Relaxed crystal structures

Zr5Sb3O (P63/mcm), relaxed in r2SCAN:
{"group": "P6_3/mcm", "cell": {"a": 8.378, "c": 5.81}, "sites": [["Zr", "4d", "1/3", "2/3", 0], ["Zr", "6g", 0.229, 0, 0.25], ["Sb", "6g", 0.6003, 0, 0.25], ["O", "2b", 0, 0, 0]]}

Zr3BeO (Cmcm), relaxed in r2SCAN:
{"group": "Cmcm", "cell": {"a": 3.352, "b": 11.139, "c": 8.521}, "sites": [["Zr", "4c", 0, 0.0637, 0.25], ["Zr", "8f", 0, 0.3647, 0.0585], ["Be", "4c", 0, 0.7398, 0.25], ["O", "4a", 0, 0, 0]]}

Zr2CO (C2/c), relaxed in r2SCAN:
{"group": "C2/c", "cell": {"a": 6.583, "b": 13.122, "c": 5.7, "beta": 124.82}, "sites": [["Zr", "8f", 0.2289, 0.0623, 0.2317], ["Zr", "8f", 0.2393, 0.1876, 0.7297], ["C", "4e", 0, 0.1885, 0.25], ["C", "4e", 0, 0.9364, 0.25], ["O", "4e", 0, 0.4363, 0.25], ["O", "4e", 0, 0.6886, 0.25]]}

Zr3PbO (Cmcm), relaxed in r2SCAN:
{"group": "Cmcm", "cell": {"a": 3.583, "b": 11.523, "c": 9.04}, "sites": [["Zr", "4c", 0, 0.0422, 0.25], ["Zr", "8f", 0, 0.3748, 0.0385], ["Pb", "4c", 0, 0.7514, 0.25], ["O", "4a", 0, 0, 0]]}

Zr6Sn2O (P4/mnc), relaxed in r2SCAN:
{"group": "P4/mnc", "cell": {"a": 6.134, "c": 9.603}, "sites": [["Zr", "4e", 0, 0, 0.249], ["Zr", "8h", 0.2241, 0.2894, 0], ["Sn", "4d", 0, 0.5, 0.25], ["O", "2a", 0, 0, 0]]}

Zr6AlO (R-3), relaxed in r2SCAN:
{"group": "R-3", "cell": {"a": 8.475, "c": 7.646}, "sites": [["Zr", "18f", 0.0732, 0.2522, 0.6625], ["Al", "3a", 0, 0, 0], ["O", "3b", 0, 0, 0.5]]}

Zr3O (Cmmm), relaxed in r2SCAN:
{"group": "Cmmm", "cell": {"a": 4.904, "b": 9.053, "c": 3.206}, "sites": [["Zr", "2a", 0, 0, 0], ["Zr", "4j", 0, 0.3296, 0.5], ["O", "2b", 0.5, 0, 0]]}
